Relaxed structures: Fm-3m Cu(111) on Cmcm SrSn(010)

4 cells of Cu(111) on 1 of SrSn(010), with [1-21] along [001]; the film is strained by +2.9% and +0.4% in the plane and −1.0% along its normal. The learned potential PET-MAD placed the film on the substrate, for up to three pairs of terminations. DFT then relaxed up to 6 Å on each side of the interface, with the rest of the substrate held and the rest of the film rigid, and the same atoms of each slab alone.

The interface (24 Cu, 4 Sn and 4 Sr atoms), relaxed in r2SCAN+rVV10:
32
Lattice="4.4996 0 0 0 5.0708 0 0 0 34.56" pbc="T T F"
Sr 1.127 2.539 6.584
Sn 3.374 0.001 7.094
Sn 1.126 0.001 9.051
Sr 3.374 2.537 9.759
Sr 1.129 5.07 12.467
Sn 3.381 2.535 13.18
Sn 1.133 2.531 15.262
Sr 3.38 5.069 15.49
Cu 1.114 1.246 17.789
Cu 1.114 3.792 17.785
Cu 3.346 2.517 17.873
Cu 3.369 5.05 18.163
Cu 0.323 2.523 19.882
Cu 0.413 5.059 19.94
Cu 2.556 1.29 19.963
Cu 2.553 3.75 19.965
Cu 4.053 1.253 21.947
Cu 4.054 3.793 21.948
Cu 1.782 2.521 21.976
Cu 1.815 5.057 21.98
Cu 1.017 1.254 23.986
Cu 3.267 2.522 23.986
Cu 1.017 3.79 23.986
Cu 3.267 5.058 23.986
Cu 2.495 1.248 25.997
Cu 0.245 2.516 25.997
Cu 2.495 3.784 25.997
Cu 0.245 5.051 25.997
Cu 3.977 1.249 27.997
Cu 1.728 2.517 27.997
Cu 3.977 3.784 27.997
Cu 1.728 5.052 27.997

The slab of Cmcm SrSn(010) alone (4 Sn and 4 Sr atoms), relaxed in r2SCAN+rVV10:
8
Lattice="4.4996 0 0 0 5.0708 0 0 0 22.4" pbc="T T F"
Sr 1.127 2.539 6.662
Sn 3.374 0.001 7.172
Sn 1.126 0.001 9.129
Sr 3.374 2.537 9.837
Sr 1.124 -0.001 12.564
Sn 3.374 2.535 13.282
Sn 1.124 2.534 15.237
Sr 3.373 5.07 15.793

The strained slab of Fm-3m Cu(111) alone (24 Cu atoms), relaxed in r2SCAN+rVV10:
24
Lattice="4.4996 0 0 0 5.0708 0 0 0 23.04" pbc="T T F"
Cu 1.119 1.254 6.491
Cu 3.369 2.522 6.49
Cu 1.119 3.789 6.49
Cu 3.368 5.057 6.49
Cu 2.596 1.253 8.486
Cu 0.346 2.521 8.486
Cu 2.596 3.788 8.486
Cu 0.346 5.056 8.486
Cu 4.064 1.254 10.509
Cu 1.814 2.522 10.508
Cu 4.064 3.789 10.509
Cu 1.814 5.057 10.508
Cu 1.034 1.254 12.526
Cu 3.283 2.522 12.526
Cu 1.034 3.79 12.526
Cu 3.283 5.057 12.526
Cu 2.512 1.248 14.537
Cu 0.262 2.516 14.537
Cu 2.512 3.784 14.537
Cu 0.262 5.051 14.537
Cu 3.994 1.249 16.537
Cu 1.744 2.517 16.537
Cu 3.994 3.784 16.537
Cu 1.744 5.052 16.537
